Relaxed structures from a DFT study of the intrinsic stacking fault on (111) in a random zinc-blende Ga0.25Al0.75P alloy

They can include metastable forms and reference structures, such as a clean host or a free molecule. Learned potentials proposed many of the starting structures, and made any amorphous part.

The alloy (54 Al, 18 Ga and 72 P atoms), relaxed in r2SCAN:
144
Lattice="11.6093 -6.7027 0 0 13.4053 0 1.9349 1.1171 18.9807" pbc="T T T"
Al 7.74 -2.236 0.392
Al 11.614 -2.231 0.391
Al 1.938 1.119 0.388
Al 5.805 1.119 0.39
Al 9.678 1.121 0.391
Ga 3.871 4.474 0.394
Al 7.736 4.469 0.391
Al 11.61 4.464 0.388
Ga 1.938 7.822 0.391
Ga 5.801 7.816 0.394
Al 9.674 7.82 0.392
Al 3.871 11.167 0.387
P 7.739 -2.234 2.762
P 11.61 -2.233 2.76
P 1.936 1.117 2.759
P 5.804 1.117 2.76
P 9.673 1.119 2.762
P 3.867 4.47 2.761
P 7.739 4.466 2.761
P 11.607 4.465 2.759
P 1.933 7.821 2.759
P 5.803 7.818 2.761
P 9.675 7.817 2.762
P 3.87 11.171 2.758
Ga 5.803 5.583 3.549
Al 11.611 -4.467 3.557
Al 5.805 -1.115 3.557
Al 9.676 -1.116 3.558
Al 3.874 2.235 3.556
Ga 7.737 2.234 3.556
Ga 11.609 2.232 3.555
Al 1.932 5.589 3.554
Al 9.673 5.581 3.558
Al 3.865 8.936 3.553
Al 7.739 8.934 3.555
Al 1.934 12.286 3.554
P 11.613 -4.464 5.935
P 5.805 -1.114 5.935
P 9.679 -1.121 5.936
P 3.872 2.235 5.934
P 7.739 2.231 5.933
P 11.611 2.233 5.932
P 1.934 5.586 5.934
P 5.801 5.585 5.929
P 9.676 5.583 5.935
P 3.866 8.936 5.932
P 7.736 8.937 5.933
P 1.934 12.291 5.933
Al 7.74 -2.232 6.728
Ga 11.613 -2.233 6.738
Al 1.938 1.119 6.729
Ga 5.804 1.12 6.734
Al 9.677 1.113 6.724
Al 3.87 4.467 6.728
Al 7.736 4.467 6.723
Al 11.614 4.467 6.727
Ga 1.932 7.817 6.73
Al 5.8 7.818 6.725
Al 9.677 7.823 6.726
Al 3.866 11.173 6.728
P 7.736 -2.232 9.106
P 11.61 -2.238 9.112
P 1.936 1.115 9.109
P 5.801 1.119 9.109
P 9.676 1.118 9.103
P 3.871 4.461 9.107
P 7.74 4.471 9.103
P 11.616 4.472 9.107
P 1.933 7.816 9.105
P 5.803 7.818 9.105
P 9.679 7.823 9.105
P 3.864 11.174 9.107
Ga 11.615 -4.471 9.899
Al 5.797 -1.115 9.893
Al 9.673 -1.118 9.893
Ga 3.866 2.229 9.902
Al 7.739 2.237 9.891
Al 11.613 2.238 9.894
Al 1.939 5.581 9.892
Al 5.802 5.583 9.895
Al 9.68 5.588 9.891
Al 3.866 8.938 9.891
Al 7.741 8.938 9.892
Ga 1.937 12.293 9.908
P 11.612 -4.468 12.267
P 5.803 -1.116 12.263
P 9.676 -1.115 12.265
P 3.871 2.23 12.268
P 7.742 2.236 12.263
P 11.614 2.237 12.265
P 1.938 5.585 12.263
P 5.803 5.585 12.266
P 9.675 5.587 12.262
P 3.868 8.937 12.263
P 7.737 8.939 12.264
P 1.937 12.288 12.271
Al 9.674 -3.351 13.051
Ga 3.871 -0.003 13.056
Al 7.736 0.002 13.054
Al 11.614 0.003 13.054
Al 5.805 3.349 13.053
Al 1.938 3.351 13.052
Al 9.679 3.354 13.054
Ga 3.869 6.706 13.053
Al 7.738 6.704 13.054
Al 11.609 6.701 13.054
Ga 1.939 10.056 13.056
Al 5.799 10.056 13.055
P 9.673 -3.353 15.422
P 3.869 -0.002 15.424
P 7.739 0 15.425
P 11.608 0.001 15.424
P 1.935 3.348 15.423
P 5.804 3.347 15.422
P 9.675 3.352 15.424
P 3.869 6.702 15.423
P 7.736 6.702 15.425
P 11.609 6.701 15.424
P 1.935 10.056 15.422
P 5.801 10.054 15.425
Al 7.736 -2.235 16.215
Al 11.609 -2.235 16.212
Al 1.935 1.114 16.214
Ga 5.802 1.113 16.211
Al 9.674 1.119 16.214
Al 3.871 4.467 16.212
Al 7.738 4.467 16.214
Ga 11.612 4.468 16.21
Al 1.936 7.822 16.212
Al 5.801 7.821 16.213
Al 9.672 7.818 16.215
Ga 3.867 11.172 16.211
P 7.741 -2.237 18.584
P 11.612 -2.233 18.582
P 1.937 1.116 18.583
P 5.806 1.115 18.581
P 9.677 1.118 18.585
P 3.874 4.472 18.582
P 7.738 4.471 18.583
P 11.608 4.47 18.581
P 1.938 7.823 18.583
P 5.804 7.82 18.584
P 9.673 7.82 18.586
P 3.871 11.17 18.58

The alloy (54 Al, 18 Ga and 72 P atoms), relaxed in r2SCAN:
144
Lattice="11.6093 -6.7027 0 0 13.4053 0 -1.9349 1.1171 18.9807" pbc="T T T"
Al 9.672 -5.585 0.391
Al 7.739 -2.236 0.391
Al 1.936 1.119 0.389
Al 5.803 1.119 0.391
Al 9.676 1.121 0.391
Al 0.002 4.472 0.391
Ga 3.87 4.474 0.394
Al 7.734 4.469 0.39
Ga 1.936 7.822 0.391
Ga 5.8 7.816 0.394
Al -0.001 11.167 0.389
Al 3.869 11.168 0.388
P 3.871 -2.234 2.759
P 7.74 -2.235 2.761
P 1.938 1.116 2.76
P 5.806 1.117 2.761
P 9.674 1.118 2.761
P 0 4.469 2.761
P 3.87 4.469 2.761
P 7.741 4.466 2.76
P 1.934 7.821 2.759
P 5.805 7.818 2.762
P 9.676 7.817 2.761
P 0 11.168 2.76
Ga 5.806 5.583 3.549
Al 7.742 -4.469 3.556
Al 5.808 -1.117 3.557
Al 9.673 -1.115 3.559
Al 0.003 2.233 3.556
Al 3.873 2.234 3.556
Ga 7.742 2.235 3.556
Al 1.935 5.588 3.552
Al 9.674 5.582 3.557
Ga -0.003 8.935 3.555
Al 3.868 8.936 3.553
Al 1.934 12.287 3.556
P 7.743 -4.464 5.935
P 1.935 -1.115 5.935
P 5.809 -1.12 5.935
P 9.672 -1.118 5.936
P 0.001 2.233 5.935
P 3.869 2.232 5.935
P 7.741 2.234 5.933
P 1.933 5.585 5.931
P 5.806 5.584 5.929
P 9.674 5.588 5.933
P -0.002 8.936 5.932
P 3.867 8.938 5.932
Al 9.676 -5.585 6.729
Al 3.871 -2.233 6.727
Ga 7.741 -2.233 6.738
Ga 1.932 1.118 6.736
Al 5.807 1.114 6.726
Ga 9.673 1.116 6.727
Al 0 4.466 6.73
Al 3.869 4.468 6.725
Al 7.743 4.469 6.725
Al 1.932 7.818 6.726
Al 5.807 7.822 6.724
Al -0.003 11.172 6.726
P 9.675 -5.587 9.109
P 3.866 -2.232 9.106
P 7.74 -2.238 9.112
P 1.931 1.119 9.11
P 5.807 1.118 9.104
P 9.673 1.114 9.104
P 0.001 4.461 9.107
P 3.872 4.472 9.104
P 7.745 4.473 9.105
P 1.933 7.82 9.105
P 5.809 7.822 9.104
P -0.007 11.173 9.106
Ga 7.744 -4.471 9.899
Al 5.803 -1.118 9.894
Al 9.678 -1.122 9.892
Ga -0.004 2.228 9.903
Al 3.869 2.237 9.891
Al 7.743 2.238 9.893
Al 1.932 5.584 9.895
Al 5.81 5.589 9.892
Ga 9.676 5.59 9.906
Al -0.005 8.938 9.892
Al 3.871 8.938 9.892
Al 1.927 12.289 9.893
P 7.74 -4.468 12.267
P 5.805 -1.115 12.265
P 9.676 -1.117 12.262
P 0 2.23 12.268
P 3.871 2.236 12.263
P 7.743 2.237 12.264
P 1.932 5.585 12.265
P 5.804 5.587 12.263
P 9.675 5.585 12.27
P -0.003 8.937 12.264
P 3.866 8.939 12.264
P 1.932 12.289 12.263
Al 5.803 -3.351 13.051
Al 9.676 -3.351 13.052
Al 3.866 0.002 13.054
Al 7.743 0.003 13.053
Al 1.934 3.349 13.053
Al 5.808 3.353 13.054
Ga 9.677 3.354 13.056
Ga -0.002 6.705 13.053
Al 3.867 6.704 13.054
Al 7.739 6.701 13.055
Al 1.929 10.055 13.056
Ga 0 13.402 13.056
P 5.805 -3.353 15.422
P 9.677 -3.354 15.423
P 3.871 0 15.425
P 7.741 0.001 15.424
P 1.936 3.347 15.422
P 5.807 3.352 15.424
P 9.677 3.353 15.422
P 0.001 6.702 15.423
P 3.868 6.702 15.425
P 7.741 6.701 15.425
P 1.933 10.054 15.425
P 0.001 13.403 15.424
Al 7.741 -2.235 16.211
Ga 1.934 1.113 16.211
Al 5.806 1.119 16.214
Al 9.677 1.119 16.212
Al 0.003 4.467 16.212
Al 3.87 4.467 16.214
Ga 7.744 4.468 16.21
Al 1.933 7.821 16.214
Al 5.804 7.818 16.215
Al 9.676 7.817 16.214
Ga -0.001 11.172 16.211
Al 3.868 11.17 16.215
P 9.675 -5.587 18.583
P 7.741 -2.233 18.582
P 1.934 1.115 18.581
P 5.804 1.118 18.584
P 9.676 1.12 18.583
P 0.001 4.472 18.583
P 3.866 4.47 18.583
P 7.737 4.47 18.581
P 1.932 7.821 18.585
P 5.801 7.82 18.585
P -0.001 11.17 18.58
P 3.868 11.168 18.584

The alloy (54 Al, 18 Ga and 72 P atoms), relaxed in r2SCAN:
144
Lattice="11.6093 -6.7027 0 0 13.4053 0 0 -2.2342 18.9809" pbc="T T T"
Al 9.673 -5.586 0.391
Al 3.87 -2.239 0.387
Al 7.74 -2.237 0.392
Al 1.937 1.117 0.389
Al 5.804 1.117 0.39
Al 9.677 1.12 0.39
Al 0.004 4.47 0.391
Ga 3.871 4.473 0.394
Al 7.735 4.468 0.391
Ga 1.937 7.82 0.391
Ga 5.8 7.815 0.394
Al -0.001 11.166 0.388
P 9.675 -5.587 2.761
P 3.87 -2.233 2.758
P 7.739 -2.233 2.762
P 1.935 1.117 2.76
P 5.805 1.117 2.761
P 9.674 1.119 2.76
P 0.001 4.47 2.761
P 3.869 4.471 2.761
P 7.741 4.469 2.761
P 11.608 4.467 2.759
P 1.934 7.822 2.759
P 5.804 7.82 2.762
Ga 5.805 5.585 3.55
Al 7.742 -4.471 3.556
Al 11.608 -4.467 3.556
Al 1.935 -1.12 3.556
Al 5.804 -1.117 3.557
Al 9.676 -1.115 3.558
Al 3.872 2.236 3.555
Ga 7.74 2.237 3.554
Al 1.933 5.589 3.553
Al 9.675 5.585 3.559
Ga -0.001 8.937 3.552
Al 3.868 8.939 3.554
P 7.743 -4.471 5.935
P 11.607 -4.469 5.936
P 1.936 -1.118 5.934
P 5.803 -1.121 5.935
P 9.675 -1.118 5.935
P 3.867 2.235 5.933
P 7.741 2.234 5.932
P 1.932 5.586 5.932
P 5.802 5.587 5.93
P 9.679 5.59 5.936
P 0 8.939 5.93
P 3.87 8.939 5.933
Ga 9.676 -5.585 6.738
Ga 3.867 -2.234 6.737
Al 7.741 -2.238 6.728
Al 1.934 1.114 6.729
Al 5.803 1.117 6.724
Al 9.679 1.118 6.725
Ga -0.001 4.466 6.732
Al 3.868 4.469 6.725
Al 7.741 4.472 6.723
Al 1.932 7.822 6.726
Al 5.806 7.821 6.725
Al 0.002 11.171 6.728
P 9.675 -5.59 9.112
P 3.866 -2.233 9.11
P 7.741 -2.235 9.106
P 1.936 1.109 9.107
P 5.807 1.12 9.104
P 9.681 1.122 9.105
P 0 4.465 9.107
P 3.869 4.468 9.105
P 7.743 4.471 9.103
P 1.928 7.823 9.106
P 5.801 7.821 9.104
P 0.001 11.168 9.109
Al 7.738 -4.47 9.894
Ga 1.931 -1.124 9.903
Al 5.804 -1.115 9.891
Al 9.678 -1.113 9.893
Al 0.004 2.228 9.893
Al 3.868 2.232 9.894
Al 7.745 2.238 9.891
Al 1.931 5.587 9.892
Al 5.806 5.586 9.893
Ga 9.679 5.582 9.898
Ga 0.001 8.941 9.908
Al 3.862 8.938 9.893
P 7.74 -4.468 12.265
P 1.935 -1.122 12.269
P 5.807 -1.117 12.263
P 9.678 -1.115 12.264
P 0.002 2.233 12.263
P 3.868 2.233 12.265
P 7.739 2.234 12.262
P 1.933 5.585 12.263
P 5.801 5.586 12.264
P 9.676 5.585 12.266
P 0.001 8.936 12.271
P 3.867 8.936 12.263
Al 5.801 -3.351 13.054
Al 9.678 -3.349 13.053
Al 0.002 -0.001 13.052
Al 3.87 -0.003 13.053
Al 7.744 0.001 13.054
Al 9.674 3.35 13.054
Ga 1.934 3.353 13.053
Al 5.802 3.352 13.054
Ga 0.003 6.704 13.056
Al 3.864 6.703 13.056
Al 7.739 6.702 13.052
Ga 1.935 10.05 13.056
P 5.805 -3.35 15.425
P 9.675 -3.348 15.424
P 0.001 -0.001 15.423
P 3.87 -0.002 15.423
P 7.741 0.003 15.424
P 1.935 3.353 15.423
P 5.802 3.353 15.425
P 9.675 3.352 15.425
P 0.001 6.706 15.422
P 3.867 6.705 15.425
P 7.739 6.703 15.423
P 1.935 10.054 15.424
Al 9.675 -5.585 16.212
Ga 3.868 -2.237 16.211
Al 7.74 -2.23 16.214
Al 1.937 1.117 16.212
Al 5.804 1.118 16.214
Ga 9.678 1.118 16.21
Al 0.002 4.472 16.212
Al 3.867 4.471 16.213
Al 7.738 4.468 16.215
Ga 1.933 7.822 16.211
Al 5.802 7.82 16.215
Al 0.001 11.169 16.213
P 9.676 -5.586 18.582
P 3.87 -2.238 18.581
P 7.74 -2.235 18.584
P 1.938 1.119 18.583
P 5.802 1.117 18.584
P 9.672 1.117 18.581
P 0.003 4.47 18.583
P 3.868 4.467 18.584
P 7.737 4.467 18.585
P 1.934 7.817 18.58
P 5.805 7.815 18.584
P 0.001 11.168 18.583

The alloy (54 Al, 18 Ga and 72 P atoms), relaxed in r2SCAN:
144
Lattice="11.6093 -6.7027 0 0 13.4053 0 -1.9349 1.1171 18.9806" pbc="T T T"
Al 9.674 -5.586 0.391
Al 7.741 -2.237 0.394
Al 1.938 1.118 0.39
Al 5.805 1.118 0.391
Al 9.678 1.12 0.392
Al 0.005 4.47 0.392
Ga 3.872 4.473 0.397
Al 7.735 4.468 0.391
Ga 1.938 7.821 0.393
Ga 5.802 7.815 0.396
Al 0.001 11.166 0.39
Al 3.871 11.167 0.388
P 3.869 -2.233 2.759
P 7.739 -2.233 2.765
P 1.936 1.118 2.762
P 5.805 1.118 2.762
P 9.673 1.119 2.763
P 0 4.47 2.761
P 3.869 4.471 2.765
P 7.738 4.468 2.761
P 1.932 7.822 2.761
P 5.803 7.819 2.763
P 9.674 7.818 2.761
P -0.002 11.168 2.762
Al 1.933 5.59 3.55
Ga 5.805 5.584 3.547
Al 3.867 8.937 3.548
Al 7.741 -4.47 3.552
Al 5.803 -1.115 3.553
Al 9.676 -1.116 3.554
Al -0.001 2.235 3.551
Al 3.872 2.234 3.552
Ga 7.74 2.237 3.55
Al 9.673 5.582 3.552
Ga -0.003 8.935 3.551
Al 1.934 12.287 3.551
P 7.74 -4.468 5.922
P 1.933 -1.117 5.921
P 5.806 -1.118 5.922
P 9.674 -1.12 5.923
P 0 2.234 5.921
P 3.869 2.237 5.922
P 7.742 2.233 5.92
P 1.936 5.584 5.92
P 5.805 5.587 5.918
P 9.677 5.584 5.92
P 0.001 8.935 5.919
P 3.872 8.936 5.919
Al 5.807 -3.351 6.718
Ga 9.677 -3.354 6.719
Al -0.002 0.002 6.718
Ga 3.87 0 6.714
Al 7.74 0 6.717
Al 1.93 3.35 6.719
Al 5.807 3.351 6.712
Al 9.675 3.351 6.713
Ga -0.001 6.701 6.711
Al 3.869 6.702 6.714
Al 7.744 6.703 6.715
Al 1.937 10.052 6.714
P 5.809 -3.355 9.096
P 9.675 -3.355 9.095
P -0.004 0.002 9.096
P 3.868 -0.002 9.092
P 7.741 0.003 9.094
P 1.927 3.347 9.096
P 5.806 3.353 9.091
P 9.675 3.358 9.093
P 0 6.703 9.09
P 3.87 6.7 9.093
P 7.745 6.703 9.095
P 1.935 10.054 9.093
Ga 7.746 -4.472 9.891
Al 1.93 -1.115 9.886
Al 5.807 -1.118 9.885
Al 9.677 -1.118 9.885
Ga -0.007 2.228 9.896
Al 3.868 2.234 9.883
Al 7.743 2.24 9.889
Al 1.931 5.583 9.886
Al 5.808 5.587 9.888
Ga 9.677 5.59 9.898
Al -0.003 8.937 9.886
Al 3.871 8.935 9.887
P 7.742 -4.468 12.267
P 5.805 -1.113 12.265
P 9.679 -1.117 12.264
P -0.002 2.227 12.27
P 3.872 2.235 12.264
P 7.745 2.24 12.268
P 1.928 5.587 12.266
P 5.803 5.586 12.265
P 9.678 5.584 12.272
P -0.004 8.936 12.266
P 3.865 8.938 12.266
P 1.931 12.289 12.265
Al 5.803 -3.35 13.049
Al 9.677 -3.352 13.053
Al 3.865 0.002 13.055
Al 7.744 0.004 13.052
Al 1.933 3.348 13.051
Al 5.808 3.353 13.055
Ga 9.679 3.354 13.062
Ga -0.002 6.706 13.061
Al 3.865 6.704 13.053
Al 7.74 6.701 13.053
Al 1.928 10.055 13.056
Ga 0 13.401 13.062
P 5.804 -3.351 15.421
P 9.675 -3.353 15.424
P 0 -0.001 15.427
P 3.869 0.001 15.426
P 7.739 0.002 15.423
P 1.935 3.348 15.421
P 5.805 3.353 15.426
P 9.675 3.355 15.427
P -0.001 6.704 15.429
P 3.866 6.703 15.425
P 7.74 6.703 15.424
P 1.931 10.055 15.426
Al 7.739 -2.234 16.212
Ga 1.934 1.114 16.212
Al 5.805 1.12 16.215
Al 9.675 1.12 16.214
Al 0.002 4.467 16.214
Al 3.868 4.468 16.215
Ga 7.742 4.469 16.212
Al 1.933 7.822 16.216
Al 5.802 7.819 16.214
Al 9.674 7.818 16.214
Ga -0.002 11.173 16.214
Al 3.867 11.17 16.215
P 9.677 -5.588 18.584
P 7.743 -2.234 18.583
P 1.936 1.114 18.582
P 5.807 1.117 18.585
P 9.678 1.119 18.585
P 0.004 4.47 18.584
P 3.867 4.469 18.584
P 7.739 4.469 18.582
P 1.935 7.819 18.586
P 5.803 7.819 18.584
P 0.001 11.169 18.582
P 3.872 11.167 18.585

The alloy (54 Al, 18 Ga and 72 P atoms), relaxed in r2SCAN:
144
Lattice="11.6093 -6.7027 0 0 13.4053 0 0 -2.2342 18.9806" pbc="T T T"
Al 9.673 -5.584 0.391
Al 3.87 -2.237 0.388
Al 7.74 -2.235 0.394
Al 1.937 1.119 0.39
Al 5.804 1.12 0.391
Al 9.677 1.122 0.392
Al 0.004 4.472 0.392
Ga 3.871 4.474 0.397
Al 7.734 4.47 0.392
Ga 1.937 7.822 0.392
Ga 5.801 7.817 0.396
Al 0 11.168 0.39
P 9.675 -5.589 2.762
P 3.871 -2.235 2.759
P 7.74 -2.235 2.766
P 1.937 1.116 2.761
P 5.806 1.116 2.762
P 9.674 1.117 2.763
P 0.001 4.468 2.761
P 3.87 4.468 2.765
P 7.739 4.466 2.762
P 1.933 7.82 2.76
P 5.804 7.817 2.763
P -0.001 11.167 2.762
Al 1.933 5.588 3.549
Ga 5.805 5.583 3.547
Al 3.867 8.936 3.547
Al 7.742 -4.471 3.552
Al 1.936 -1.12 3.551
Al 5.804 -1.116 3.553
Al 9.677 -1.117 3.554
Al 0 2.233 3.551
Al 3.873 2.233 3.552
Ga 7.741 2.236 3.551
Ga 11.608 2.231 3.55
Al 9.674 5.581 3.553
P 7.738 -4.467 5.922
P 1.934 -1.116 5.921
P 5.804 -1.115 5.922
P 9.675 -1.116 5.923
P 0 2.233 5.921
P 3.869 2.236 5.922
P 7.742 2.235 5.92
P 1.934 5.587 5.92
P 5.803 5.588 5.919
P 9.676 5.584 5.922
P 0.001 8.936 5.919
P 3.869 8.937 5.919
Al 5.803 -3.349 6.717
Ga 9.676 -3.35 6.715
Al 0 -0.001 6.719
Ga 3.867 0 6.717
Al 7.739 0.002 6.716
Al 9.677 3.35 6.714
Al 1.931 3.353 6.717
Al 5.806 3.351 6.712
Ga 0 6.705 6.715
Al 3.868 6.704 6.714
Al 7.742 6.702 6.715
Al 1.934 10.054 6.715
P 5.801 -3.353 9.094
P 9.676 -3.351 9.093
P 0.001 -0.003 9.097
P 3.863 -0.003 9.095
P 7.739 0.002 9.093
P 5.807 3.35 9.092
P 1.933 3.352 9.094
P 9.68 3.35 9.094
P 0.001 6.709 9.092
P 3.87 6.704 9.093
P 7.746 6.698 9.094
P 1.931 10.054 9.094
Al 7.741 -4.469 9.884
Ga 1.931 -1.123 9.894
Al 5.802 -1.118 9.885
Al 9.677 -1.113 9.884
Al 0.001 2.232 9.888
Al 3.867 2.234 9.885
Al 7.744 2.236 9.889
Al 1.933 5.588 9.886
Al 5.806 5.585 9.886
Ga 9.681 5.58 9.893
Ga 0.003 8.939 9.896
Al 3.864 8.939 9.89
P 7.741 -4.465 12.264
P 1.934 -1.124 12.268
P 5.806 -1.115 12.265
P 9.68 -1.113 12.265
P 0.003 2.235 12.266
P 3.864 2.235 12.265
P 7.738 2.235 12.266
P 1.931 5.585 12.267
P 5.8 5.587 12.265
P 9.677 5.584 12.268
P 0.003 8.935 12.27
P 3.865 8.937 12.268
Al 7.739 6.703 13.05
Al 5.801 -3.35 13.054
Al 9.679 -3.348 13.053
Al 0.003 -0.001 13.052
Al 3.868 -0.003 13.052
Al 7.744 0.002 13.054
Al 9.675 3.349 13.054
Ga 1.933 3.355 13.06
Al 5.8 3.352 13.053
Ga 0.004 6.705 13.062
Al 3.863 6.703 13.057
Ga 1.934 10.05 13.062
P 5.805 -3.352 15.425
P 9.675 -3.35 15.424
P 0.002 -0.003 15.424
P 3.87 -0.004 15.422
P 7.741 0.001 15.425
P 9.675 3.35 15.424
P 1.935 3.351 15.428
P 5.801 3.351 15.424
P 0.001 6.705 15.426
P 3.867 6.702 15.426
P 7.739 6.701 15.422
P 1.935 10.052 15.427
Al 9.675 -5.586 16.212
Ga 3.869 -2.238 16.211
Al 7.74 -2.232 16.216
Al 1.938 1.115 16.214
Al 5.804 1.116 16.214
Ga 9.677 1.117 16.212
Al 0.001 4.471 16.214
Al 3.868 4.47 16.216
Al 7.737 4.466 16.214
Ga 1.933 7.821 16.213
Al 5.802 7.818 16.215
Al 0 11.168 16.215
P 9.676 -5.583 18.583
P 3.87 -2.235 18.582
P 7.741 -2.233 18.586
P 1.938 1.121 18.584
P 5.802 1.12 18.584
P 9.672 1.12 18.583
P 0.002 4.472 18.584
P 3.868 4.47 18.587
P 7.737 4.47 18.584
P 1.935 7.819 18.581
P 5.806 7.818 18.585
P 0.001 11.171 18.584

The alloy (54 Al, 18 Ga and 72 P atoms), relaxed in r2SCAN:
144
Lattice="11.6093 -6.7027 0 0 13.4053 0 1.9349 1.1171 18.9805" pbc="T T T"
Al 7.739 -2.236 0.395
Al 11.612 -2.232 0.392
Al 1.936 1.118 0.39
Al 5.803 1.118 0.391
Al 9.676 1.12 0.393
Ga 3.87 4.473 0.397
Al 7.734 4.468 0.392
Al 11.609 4.463 0.391
Ga 1.936 7.821 0.393
Ga 5.8 7.815 0.396
Al 9.672 7.819 0.392
Al 3.869 11.167 0.388
P 7.741 -2.233 2.766
P 11.611 -2.233 2.762
P 1.938 1.117 2.761
P 5.807 1.118 2.761
P 9.675 1.119 2.764
P 3.871 4.47 2.765
P 7.741 4.468 2.762
P 11.61 4.466 2.763
P 1.934 7.822 2.76
P 5.806 7.819 2.764
P 9.676 7.818 2.762
P 3.872 11.172 2.759
Al 1.934 5.59 3.549
Ga 5.806 5.584 3.546
Al 3.868 8.937 3.547
Al 11.61 -4.468 3.551
Al 5.805 -1.115 3.552
Al 9.678 -1.116 3.554
Al 3.874 2.234 3.551
Ga 7.741 2.237 3.551
Ga 11.609 2.232 3.551
Al 9.675 5.582 3.553
Al 7.743 8.936 3.552
Al 1.937 12.287 3.551
P 11.609 -4.469 5.921
P 5.802 -1.116 5.922
P 9.673 -1.118 5.924
P 3.867 2.236 5.921
P 7.739 2.233 5.92
P 11.611 2.232 5.92
P 1.935 5.583 5.92
P 5.803 5.585 5.918
P 9.677 5.584 5.922
P 3.869 8.936 5.918
P 7.738 8.939 5.922
P 1.934 12.288 5.92
Ga 9.678 -3.352 6.717
Ga 3.866 0.002 6.718
Al 7.737 0 6.716
Ga 11.609 -0.002 6.712
Al 1.931 3.349 6.718
Al 5.803 3.349 6.714
Al 9.674 3.348 6.712
Al 3.867 6.703 6.714
Al 7.74 6.702 6.714
Al 11.612 6.705 6.719
Al 1.937 10.055 6.716
Al 5.802 10.056 6.717
P 9.68 -3.356 9.094
P 3.867 0.002 9.094
P 7.738 -0.001 9.094
P 11.613 0 9.091
P 1.935 3.347 9.096
P 5.799 3.348 9.094
P 9.674 3.35 9.091
P 3.869 6.704 9.093
P 7.74 6.699 9.093
P 11.614 6.703 9.097
P 1.935 10.061 9.094
P 5.803 10.056 9.094
Ga 11.614 -4.471 9.892
Al 5.801 -1.115 9.888
Al 9.677 -1.118 9.882
Ga 3.865 2.228 9.893
Al 7.737 2.234 9.888
Al 11.612 2.237 9.886
Al 1.937 5.583 9.887
Al 5.8 5.584 9.888
Al 9.678 5.586 9.887
Al 3.866 8.939 9.889
Al 7.74 8.936 9.884
Ga 1.939 12.294 9.896
P 11.611 -4.469 12.268
P 5.8 -1.116 12.266
P 9.676 -1.114 12.263
P 3.869 2.227 12.268
P 7.742 2.236 12.266
P 11.615 2.238 12.265
P 1.939 5.587 12.265
P 5.799 5.587 12.267
P 9.673 5.586 12.265
P 3.866 8.936 12.268
P 7.736 8.939 12.264
P 1.939 12.287 12.27
Al 9.674 -3.35 13.05
Ga 3.869 -0.003 13.063
Al 7.736 0.001 13.054
Al 11.614 0.003 13.053
Al 5.803 3.349 13.051
Al 1.938 3.351 13.052
Al 9.679 3.353 13.055
Ga 3.868 6.707 13.062
Al 7.736 6.704 13.052
Al 11.61 6.7 13.053
Ga 1.938 10.057 13.061
Al 5.798 10.056 13.056
P 9.675 -3.351 15.422
P 3.871 -0.001 15.428
P 7.741 0 15.425
P 11.61 0.003 15.424
P 1.937 3.35 15.423
P 5.805 3.348 15.422
P 9.677 3.353 15.426
P 3.87 6.703 15.429
P 7.737 6.704 15.424
P 11.611 6.702 15.424
P 1.936 10.057 15.426
P 5.803 10.055 15.426
Al 7.737 -2.235 16.216
Al 11.61 -2.234 16.212
Al 1.935 1.115 16.215
Ga 5.805 1.114 16.211
Al 9.675 1.12 16.215
Al 3.873 4.466 16.214
Al 7.739 4.469 16.214
Ga 11.612 4.469 16.213
Al 1.936 7.823 16.214
Al 5.803 7.822 16.215
Al 9.673 7.819 16.214
Ga 3.869 11.172 16.213
P 7.739 -2.238 18.585
P 11.61 -2.234 18.583
P 1.935 1.115 18.584
P 5.804 1.114 18.582
P 9.674 1.117 18.586
P 3.871 4.47 18.584
P 7.736 4.469 18.583
P 11.606 4.469 18.583
P 1.936 7.822 18.584
P 5.802 7.819 18.586
P 9.671 7.819 18.584
P 3.869 11.168 18.581
